Relaxed surfaces of Zr4AsC3 (P63/mmc)

Miller indices refer to the conventional cell with roughly a = 3.4 Å, c = 23.1 Å. A slab's termination, or an adsorbate's site, needn't be the most stable one. Unless it was free, the lattice is the bulk crystal's, which may come from another functional.

A (10-10) slab (8 As, 24 C and 32 Zr atoms), relaxed in PBEsol with the first 40 atoms held:
64
Lattice="3.371 0 0 0 23.3117 0 0 0 31.543" pbc="T T F"
Zr 1.685 1.296 12.366
Zr 1.685 10.36 12.366
C 1.685 14.371 12.366
C 1.685 20.597 12.366
C 0 2.715 13.339
C 0 8.941 13.339
Zr 0 12.952 13.339
As 0 17.484 13.339
Zr 0 22.015 13.339
C 1.685 0 14.312
Zr 1.685 3.889 14.312
Zr 1.685 7.766 14.312
C 1.685 11.656 14.312
Zr 1.685 15.545 14.312
Zr 1.685 19.422 14.312
Zr 0 1.296 15.285
As 0 5.828 15.285
Zr 0 10.36 15.285
C 0 14.371 15.285
C 0 20.597 15.285
C 1.685 2.715 16.258
C 1.685 8.941 16.258
Zr 1.685 12.952 16.258
As 1.685 17.484 16.258
Zr 1.685 22.015 16.258
C 0 0 17.231
Zr 0 3.889 17.231
Zr 0 7.766 17.231
C 0 11.656 17.231
Zr 0 15.545 17.231
Zr 0 19.422 17.231
Zr 1.685 1.296 18.204
As 1.685 5.828 18.204
Zr 1.685 10.36 18.204
C 1.685 14.371 18.204
C 1.685 20.597 18.204
C 0 2.715 19.177
C 0 8.941 19.177
Zr 0 12.952 19.177
Zr 0 22.015 19.177
As 0 17.484 7.241
Zr 1.685 15.653 8.528
Zr 1.685 19.314 8.528
C 0 14.464 9.45
C 0 20.504 9.45
As 1.685 17.484 10.407
Zr 1.685 13.041 10.548
Zr 1.685 21.926 10.548
C 0 11.665 11.37
Zr 0 15.596 11.428
Zr 0 19.371 11.428
C 0 23.303 11.37
Zr 1.685 3.941 20.115
Zr 1.685 7.715 20.115
C 1.685 0.009 20.173
C 1.685 11.647 20.173
Zr 0 1.385 20.995
Zr 0 10.27 20.995
As 0 5.828 21.136
C 1.685 2.808 22.093
C 1.685 8.848 22.093
Zr 0 3.998 23.015
Zr 0 7.658 23.015
As 1.685 5.828 24.302

A (10-10) slab with Zr4 beyond the crystal's formula (8 As, 24 C and 36 Zr atoms), relaxed in PBEsol:
68
Lattice="3.371 0 0 0 23.3117 0 0 0 27.6506" pbc="T T F"
Zr 1.685 1.173 7.735
Zr 1.685 10.483 7.735
As 0 17.484 8.21
C 0 2.481 8.463
C 0 9.175 8.463
Zr 0 13.072 8.703
Zr 0 21.896 8.703
Zr 1.685 3.763 9.363
Zr 1.685 7.893 9.363
C 1.685 11.797 9.485
Zr 1.685 15.742 9.544
Zr 1.685 19.225 9.544
C 1.685 23.17 9.485
As 0 5.828 10.021
Zr 0 1.224 10.482
Zr 0 10.432 10.482
C 0 14.473 10.462
C 0 20.495 10.462
C 1.685 2.697 11.307
C 1.685 8.958 11.307
Zr 1.685 13.049 11.463
As 1.685 17.484 11.506
Zr 1.685 21.918 11.463
Zr 0 3.894 12.251
Zr 0 7.762 12.251
C 0 11.696 12.397
C 0 23.272 12.397
Zr 0 15.587 12.482
Zr 0 19.381 12.482
As 1.685 5.828 13.166
Zr 1.685 1.291 13.312
Zr 1.685 10.365 13.312
C 1.685 14.406 13.453
C 1.685 20.562 13.453
C 0 2.75 14.197
C 0 8.906 14.197
Zr 0 12.947 14.338
Zr 0 22.021 14.338
As 0 17.484 14.485
Zr 1.685 3.931 15.168
Zr 1.685 7.725 15.168
C 1.685 0.04 15.254
C 1.685 11.616 15.254
Zr 1.685 15.549 15.399
Zr 1.685 19.418 15.399
As 0 5.828 16.145
Zr 0 1.394 16.188
Zr 0 10.262 16.188
C 0 14.353 16.344
C 0 20.614 16.344
C 1.685 2.817 17.189
C 1.685 8.839 17.189
Zr 1.685 12.879 17.169
Zr 1.685 22.088 17.169
As 1.685 17.484 17.629
Zr 0 4.086 18.107
Zr 0 7.569 18.107
C 0 0.141 18.165
C 0 11.514 18.165
Zr 0 15.419 18.287
Zr 0 19.548 18.287
Zr 1.685 1.416 18.948
Zr 1.685 10.24 18.948
C 1.685 14.137 19.187
C 1.685 20.831 19.187
As 1.685 5.828 19.44
Zr 0 12.829 19.916
Zr 0 22.139 19.916

A (10-10) slab with AsCZr6 beyond the crystal's formula (8 As, 22 C and 34 Zr atoms), relaxed in PBEsol:
64
Lattice="3.371 0 0 0 23.3117 0 0 0 27.6506" pbc="T T F"
Zr 1.685 1.236 7.753
As 0 17.483 8.221
C 0 2.539 8.493
Zr 0 21.939 8.694
Zr 0 12.994 8.776
Zr 1.685 3.812 9.411
Zr 1.685 7.886 9.471
C 1.685 11.77 9.502
Zr 1.685 15.7 9.506
Zr 1.685 19.248 9.505
C 1.685 23.208 9.486
As 0 5.913 10.018
C 0 14.438 10.449
C 0 20.52 10.438
Zr 0 1.251 10.494
Zr 0 10.437 10.543
C 1.685 2.715 11.335
C 1.685 8.968 11.318
As 1.685 17.477 11.444
Zr 1.685 21.933 11.449
Zr 1.685 13.059 11.51
Zr 0 3.895 12.293
Zr 0 7.746 12.286
C 0 11.667 12.375
Zr 0 19.38 12.44
C 0 23.281 12.398
Zr 0 15.603 12.466
As 1.685 5.824 13.197
Zr 1.685 1.292 13.326
Zr 1.685 10.343 13.331
C 1.685 14.397 13.414
C 1.685 20.558 13.429
C 0 2.753 14.222
C 0 8.915 14.236
Zr 0 12.969 14.32
Zr 0 22.019 14.325
As 0 17.487 14.453
Zr 1.685 3.932 15.211
Zr 1.685 7.708 15.184
C 1.685 0.031 15.253
C 1.685 11.644 15.276
Zr 1.685 15.566 15.364
Zr 1.685 19.417 15.357
Zr 0 10.253 16.141
Zr 0 1.378 16.201
As 0 5.835 16.206
C 0 14.343 16.332
C 0 20.596 16.316
Zr 1.685 12.874 17.108
C 1.685 2.792 17.213
C 1.685 8.874 17.202
Zr 1.685 22.061 17.157
As 1.685 17.399 17.633
Zr 0 4.064 18.146
Zr 0 7.612 18.144
C 0 11.542 18.148
C 0 0.104 18.165
Zr 0 15.426 18.18
Zr 0 19.5 18.24
Zr 1.685 10.318 18.875
Zr 1.685 1.372 18.957
C 1.685 20.773 19.158
As 1.685 5.829 19.43
Zr 0 22.075 19.898

A (10-10) slab with C6Zr12 beyond the crystal's formula (6 As, 24 C and 36 Zr atoms), relaxed in PBEsol:
66
Lattice="3.371 0 0 0 23.3117 0 0 0 27.6506" pbc="T T F"
Zr 1.685 1.231 7.754
Zr 1.685 10.425 7.754
C 0 2.527 8.49
C 0 9.128 8.49
Zr 0 13.019 8.724
Zr 0 21.948 8.724
Zr 1.685 3.801 9.409
Zr 1.685 7.854 9.409
C 1.685 11.735 9.494
Zr 1.685 15.572 9.508
Zr 1.685 19.396 9.508
C 1.685 23.233 9.494
As 0 5.828 10.099
Zr 0 1.265 10.505
Zr 0 10.391 10.505
C 0 14.418 10.461
C 0 20.549 10.461
C 1.685 2.723 11.345
C 1.685 8.933 11.345
As 1.685 17.484 11.277
Zr 1.685 13.012 11.472
Zr 1.685 21.956 11.472
Zr 0 3.915 12.3
Zr 0 7.741 12.3
C 0 11.672 12.406
Zr 0 15.592 12.424
Zr 0 19.376 12.424
C 0 23.295 12.406
Zr 1.685 1.305 13.328
As 1.685 5.828 13.263
Zr 1.685 10.35 13.328
C 1.685 14.417 13.409
C 1.685 20.551 13.409
C 0 2.761 14.242
C 0 8.895 14.242
Zr 0 12.961 14.322
Zr 0 22.006 14.322
As 0 17.484 14.387
C 1.685 0.016 15.245
Zr 1.685 3.936 15.226
Zr 1.685 7.72 15.226
C 1.685 11.639 15.245
Zr 1.685 15.571 15.351
Zr 1.685 19.397 15.351
Zr 0 1.356 16.179
Zr 0 10.3 16.179
C 0 14.379 16.305
C 0 20.589 16.305
As 0 5.828 16.374
Zr 1.685 12.92 17.146
Zr 1.685 22.047 17.146
C 1.685 2.762 17.19
C 1.685 8.893 17.19
As 1.685 17.484 17.551
Zr 0 3.916 18.143
Zr 0 7.74 18.143
C 0 0.079 18.157
C 0 11.577 18.157
Zr 0 15.457 18.242
Zr 0 19.51 18.242
Zr 1.685 1.364 18.926
Zr 1.685 10.292 18.926
C 1.685 14.183 19.161
C 1.685 20.784 19.161
Zr 0 12.887 19.897
Zr 0 22.08 19.897
